Relaxed structures: Fm-3m LaSe(100) on I-42d MgGeAs2(001)

2 cells of LaSe(100) on 1 of MgGeAs2(001), with [010] along [100]; the film is strained by −2.3% and −2.3% in the plane and +0.7% along its normal. The learned potential PET-MAD placed the film on the substrate, for up to three pairs of terminations. DFT then relaxed up to 6 Å on each side of the interface, with the rest of the substrate held and the rest of the film rigid, and the same atoms of each slab alone.

The interface (16 As, 8 Ge, 8 La, 8 Mg and 8 Se atoms), relaxed in r2SCAN+rVV10:
48
Lattice="5.9442 0 0 0 5.9442 0 0 0 48" pbc="T T F"
As 3.683 4.065 7.062
Mg 5.734 3.307 8.406
Ge 3.319 5.505 8.772
As 4.549 1.358 9.846
As 1.437 4.604 9.955
Mg 2.975 2.927 11.283
Ge 0.002 0.025 11.357
As 1.339 1.486 12.712
As 4.605 4.458 12.712
Mg 2.972 0 14.096
Ge 0 2.972 14.096
As 4.458 1.633 15.48
As 1.486 4.311 15.48
Mg 0 0 16.863
Ge 2.972 2.972 16.863
As 1.633 1.486 18.247
As 4.311 4.458 18.247
Ge 2.972 0 19.631
Mg 0 2.972 19.631
As 4.458 1.339 21.015
As 1.486 4.605 21.015
Ge 0 0 22.399
Mg 2.972 2.972 22.399
As 1.356 1.455 23.792
As 4.611 4.465 23.785
Ge 5.943 2.953 25.142
Mg 2.945 5.876 25.227
As 4.321 1.758 26.517
As 1.454 4.21 26.622
Mg 0.276 0.356 27.439
Ge 3.129 3.195 28.159
As 2.127 1.074 29.003
La 3.613 5.193 30.811
La 0.837 2.123 31.388
Se 3.845 2.218 31.748
Se 0.673 5.07 31.652
Se 3.754 5.104 34.514
Se 0.814 2.114 34.553
La 3.783 2.131 34.719
La 0.783 5.088 34.703
La 0.8 2.12 37.731
Se 3.771 2.12 37.676
Se 0.799 5.092 37.676
La 3.772 5.092 37.731
La 3.768 2.126 40.59
La 0.796 5.098 40.59
Se 0.796 2.126 40.92
Se 3.768 5.098 40.92

The strained slab of Fm-3m LaSe(100) alone (8 La and 8 Se atoms), relaxed in r2SCAN+rVV10:
16
Lattice="5.9442 0 0 0 5.9442 0 0 0 23.04" pbc="T T F"
Se 3.78 2.102 6.732
Se 0.807 5.074 6.732
La 0.808 2.102 7.096
La 3.779 5.074 7.096
La 3.78 2.1 9.886
La 0.81 5.072 9.886
Se 0.807 2.1 10.048
Se 3.782 5.072 10.048
Se 3.782 2.098 13.009
Se 0.81 5.07 13.009
La 0.811 2.098 13.064
La 3.783 5.07 13.064
La 3.779 2.104 15.923
La 0.807 5.076 15.923
Se 0.807 2.104 16.253
Se 3.779 5.076 16.253
